Relaxed structures from a DFT study of one NH3 molecule in hydrogenated amorphous silicon, with 10% H (modelled as H12Si108)

They can include metastable forms, forms that only their symmetry keeps from distorting, and reference structures, such as a clean host or a free molecule. Many lattices were held, and may come from another functional. Learned potentials proposed many of the starting structures, and made any amorphous part.

A cell of the film with one added NH3 (15 H, 1 N and 108 Si atoms), relaxed in r2SCAN+rVV10:
124
Lattice="13.2892 -0.4095 0.0703 -0.408 13.0607 -0.1195 0.0644 -0.1199 13.4596" pbc="T T T"
Si 1.038 12.854 0.045
Si 9.894 10.524 0.404
Si 4.62 11.775 0.44
Si 10.545 8.245 0.513
Si 4.301 8.359 0.459
Si 6.711 12.72 0.476
Si 1.506 3.176 0.812
Si 8.828 6.637 0.846
Si 7.602 10.567 0.817
Si 3.64 0.496 0.945
Si 9.922 2.329 0.977
Si 4.299 6.088 1.036
Si 7.574 1.943 1.219
Si 0.46 9.067 1.409
Si 10.216 4.66 1.5
Si 12.605 4.808 1.559
Si 0.465 1.247 1.703
Si 4.215 10.1 2.032
H 2.155 11.432 2.058
Si 11.47 1.022 2.208
Si 10.693 11.723 2.252
Si 11.413 8.251 2.675
N 2.601 10.746 2.677
H 1.895 9.981 2.784
Si 12.471 10.292 2.838
Si 2.119 4.005 2.909
Si 7.846 7.356 2.894
Si 3.174 6.067 3.048
Si 7.508 9.813 3.033
Si 6.388 3.151 3.066
Si 12.799 6.43 3.225
Si 1.617 7.814 3.181
Si 3.804 0.621 3.306
H 2.692 11.175 3.611
Si 4.083 2.862 3.716
Si 1.53 0.619 3.818
Si 10.11 4.222 3.83
Si 6.766 5.439 3.924
Si 5.43 10.108 4.004
Si 9.166 11.286 3.987
Si 11.526 2.375 4.15
Si 9.704 7.836 4.212
Si 0.403 3.566 4.542
Si 0.016 11.837 4.621
Si 4.452 12.156 4.759
Si 11 6.072 4.898
Si 4.734 6.207 4.851
Si 7.285 2.155 5.072
H 3.162 11.46 5.163
Si 8.808 0.209 5.323
Si 8.278 4.272 5.301
Si 2.314 8.501 5.347
Si 4.753 8.459 5.548
Si 9.875 9.68 5.575
Si 13.127 5.146 5.665
Si 1.334 1.835 5.854
Si 10.88 1.132 6.014
Si 0.863 10.18 6.007
Si 3.58 2.949 6.065
Si 12.757 -0.25 6.539
Si 3.496 5.248 6.642
Si 1.624 6.647 6.574
Si 5.686 2.128 6.867
Si 11.934 9.352 6.892
Si 7.978 10.096 6.889
Si 5.487 -0.148 7.002
Si 11.329 5.471 7.138
Si 7.33 12.358 7.09
Si 9.001 5.144 7.376
Si 6.286 8.568 7.471
Si 1.744 10.956 7.997
Si 10.519 1.816 8.219
Si 11.899 7.433 8.233
Si 11.761 11.246 8.241
H 0.942 12.167 8.354
Si 7.477 6.682 8.461
Si 9.486 10.863 8.518
Si 3.888 11.717 8.498
Si 0.811 7.301 8.645
Si 9.238 0 8.933
Si 6.751 2.731 8.919
H 11.804 1.872 8.984
Si 8.969 3.426 8.965
Si 3.854 5.354 8.993
Si 5.281 9.926 9.118
H 3.04 4.161 9.377
Si 6.102 4.949 9.378
H 0.788 6.174 9.629
Si 1.575 9.249 9.611
H 3.341 2.376 10.051
H 11.188 5.341 10.116
Si 10.961 6.816 10.294
Si 8.73 7.447 10.389
Si 3.695 9.026 10.506
Si 8.917 9.792 10.475
Si 12.307 11.253 10.586
Si 2.955 12.476 10.608
H 0.915 1.479 10.896
Si 3.782 6.778 10.943
Si 6.701 10.452 10.917
Si 6.267 1.652 10.974
Si 3.973 1.603 11.157
Si 1.146 0.055 11.297
Si 9.476 0.06 11.26
Si 0.07 9.754 11.339
Si 9.103 3.73 11.359
Si 5.769 5.706 11.54
Si 6.864 12.716 11.611
Si 10.276 11.219 11.728
H 9.698 5.008 11.841
H 11.887 2.078 11.89
H 0.349 5.319 11.999
Si 3.467 10.717 12.116
Si 10.416 1.982 12.15
Si 12.092 7.552 12.227
Si 7.535 6.998 12.403
Si 7.204 3.034 12.668
Si 6.386 9.041 12.828
Si 2.65 6.767 13.025
H 0.846 3.633 13.108
Si 0.261 6.354 13.103
Si 1.37 10.413 13.188
Si 3.665 2.452 13.304
Si 5.257 4.205 13.25

A cell of the film with one added NH3 (15 H, 1 N and 108 Si atoms), relaxed in r2SCAN+rVV10:
124
Lattice="13.2892 -0.4095 0.0703 -0.408 13.0607 -0.1195 0.0644 -0.1199 13.4596" pbc="T T T"
Si 0.943 12.874 -0.086
Si 9.821 10.507 0.343
Si 10.545 8.259 0.414
Si 4.269 8.369 0.381
Si 4.448 11.777 0.384
Si 6.586 12.652 0.512
Si 3.511 0.566 0.716
Si 1.351 3.184 0.777
Si 8.864 6.609 0.786
Si 7.53 10.505 0.795
Si 9.859 2.278 0.924
Si 4.236 6.094 0.955
Si 7.505 1.897 1.163
Si 10.206 4.601 1.438
Si 12.606 4.748 1.427
Si 0.413 1.195 1.669
Si 1.413 9.901 1.888
Si 3.8 10.112 1.918
Si 11.406 0.971 2.16
Si 10.662 11.677 2.196
Si 11.507 8.314 2.517
Si 7.893 7.321 2.835
Si 12.55 10.364 2.824
Si 2.073 4.023 2.864
Si 3.768 0.572 3.026
Si 6.344 3.133 2.995
Si 3.164 6.073 2.992
Si 12.818 6.456 3
Si 7.275 9.715 2.988
Si 1.62 7.835 3.096
Si 4.015 2.808 3.589
Si 5.483 12.649 3.581
Si 1.535 0.473 3.741
Si 10.116 4.201 3.785
Si 6.779 5.419 3.847
Si 5.066 10.263 3.89
Si 9.06 11.181 3.89
Si 11.49 2.32 4.097
Si 9.829 7.801 4.063
H 2.417 10.74 4.403
Si 0.373 3.471 4.502
Si 11.217 6.019 4.699
Si -0.04 11.792 4.683
Si 4.748 6.202 4.77
H 3.179 12.105 4.822
N 3.241 11.089 4.897
Si 7.267 2.08 4.955
Si 8.794 0.148 5.223
Si 8.259 4.226 5.229
Si 2.17 8.328 5.338
H 4.968 12.681 5.315
Si 4.665 8.46 5.448
Si 9.815 9.604 5.495
Si 1.355 1.74 5.764
Si 13.053 4.853 5.911
H 3.139 10.852 5.886
Si 10.844 1.087 5.971
Si 3.582 2.895 5.963
Si 0.689 10.011 6.015
Si 12.728 -0.256 6.528
Si 3.529 5.191 6.562
Si 1.572 6.47 6.578
Si 5.703 2.136 6.788
Si 7.946 10.013 6.831
Si 11.794 9.305 6.88
Si 5.538 -0.133 7.007
Si 11.188 5.54 7.039
Si 7.347 12.286 7.003
Si 8.893 5.134 7.311
Si 6.199 8.533 7.388
Si 1.64 10.884 7.956
Si 10.462 1.782 8.174
Si 11.869 7.401 8.222
Si 11.698 11.219 8.202
H 0.87 12.125 8.269
Si 7.386 6.659 8.415
Si 3.814 11.678 8.389
Si 9.417 10.848 8.467
Si 0.786 7.247 8.619
Si 9.16 -0.014 8.898
H 11.745 1.84 8.944
Si 6.722 2.705 8.87
Si 8.935 3.416 8.907
Si 3.829 5.336 8.926
Si 5.231 9.915 9.038
H 2.947 4.188 9.297
Si 6.057 4.905 9.354
H 0.725 6.157 9.642
Si 1.534 9.202 9.585
H 3.341 2.348 9.814
H 11.111 5.27 10.059
Si 10.893 6.745 10.239
Si 8.678 7.427 10.326
Si 3.664 9.012 10.441
Si 8.865 9.771 10.418
Si 12.241 11.193 10.539
Si 2.867 12.498 10.484
H 0.78 1.452 10.725
Si 6.197 1.609 10.92
Si 3.77 6.766 10.872
Si 6.643 10.426 10.852
Si 3.891 1.636 11.003
Si 9.375 0.028 11.233
Si 1.049 0.051 11.174
Si 9.028 3.695 11.31
Si 0.017 9.69 11.305
Si 5.755 5.694 11.502
Si 6.759 12.669 11.609
Si 10.208 11.202 11.675
H 11.815 2.032 11.825
H 9.619 4.976 11.789
H 0.334 5.229 11.802
Si 3.409 10.742 11.994
Si 10.345 1.947 12.096
Si 12.065 7.476 12.147
Si 7.527 6.982 12.36
Si 7.124 2.994 12.617
Si 6.345 9.014 12.754
Si 0.245 6.225 12.924
Si 2.61 6.766 12.931
H 0.661 3.425 12.998
Si 3.518 2.529 13.13
Si 1.333 10.442 13.102
Si 5.185 4.195 13.184
